Relaxed surfaces of ScMn6Sn6 (P6/mmm)

Miller indices refer to the conventional cell with roughly a = 5.6 Å, c = 9.1 Å. A slab's termination, or an adsorbate's site, needn't be the most stable one. Unless it was free, the lattice is the bulk crystal's, which may come from another functional.

A (0001) slab with N added as an adsorbate (12 Mn, 1 N, 2 Sc and 12 Sn atoms, net moment 2.2 μB), relaxed in RPBE with the first 12 atoms held:
27
Lattice="5.52 0 0 0 9.5356 0 0 0 22.47" pbc="T T F"
Sn 2.76 1.665 6.064
Sn 0 3.269 6.102
Sn 0 6.433 6.064
Sn 2.76 8.037 6.102
Sn 0 0.031 7.788
Sn 2.76 4.798 7.788
Mn 2.76 0.085 8.524
Mn 1.371 2.45 8.517
Mn 4.149 2.45 8.517
Mn 0 4.852 8.524
Mn 1.389 7.218 8.517
Mn 4.131 7.218 8.517
Sc 0 0.111 10.815
Sn 2.76 1.706 10.77
Sn 0 3.27 10.799
Sc 2.76 4.869 10.799
Sn 0 6.449 10.808
Sn 2.76 8.036 10.767
Mn 2.76 0.137 13.05
Mn 1.403 2.505 13.105
Mn 4.118 2.505 13.105
Mn 1.359 7.33 13.087
Mn 4.161 7.33 13.087
Mn 0 4.852 13.165
Sn 0 0.132 13.9
Sn 2.76 5.014 13.889
N 2.76 1.679 14.021

A (0001) slab (12 Mn, 2 Sc and 12 Sn atoms), relaxed in RPBE with the first 12 atoms held:
26
Lattice="5.52 0 0 0 9.5356 0 0 0 22.47" pbc="T T F"
Sn 2.76 1.665 6.064
Sn 0 3.269 6.102
Sn 0 6.433 6.064
Sn 2.76 8.037 6.102
Sn 0 0.031 7.788
Sn 2.76 4.798 7.788
Mn 2.76 0.085 8.524
Mn 1.371 2.45 8.517
Mn 4.149 2.45 8.517
Mn 0 4.852 8.524
Mn 1.389 7.218 8.517
Mn 4.131 7.218 8.517
Sc 0 0.105 10.831
Sn 2.76 1.693 10.809
Sn 0 3.264 10.767
Sc 2.76 4.872 10.835
Sn 0 6.46 10.805
Sn 2.76 8.033 10.764
Mn 2.76 0.081 13.117
Mn 1.401 2.532 13.122
Mn 4.119 2.532 13.122
Mn 0 4.851 13.123
Mn 1.362 7.294 13.113
Mn 4.158 7.294 13.113
Sn 0 0.171 13.927
Sn 2.76 4.94 13.941
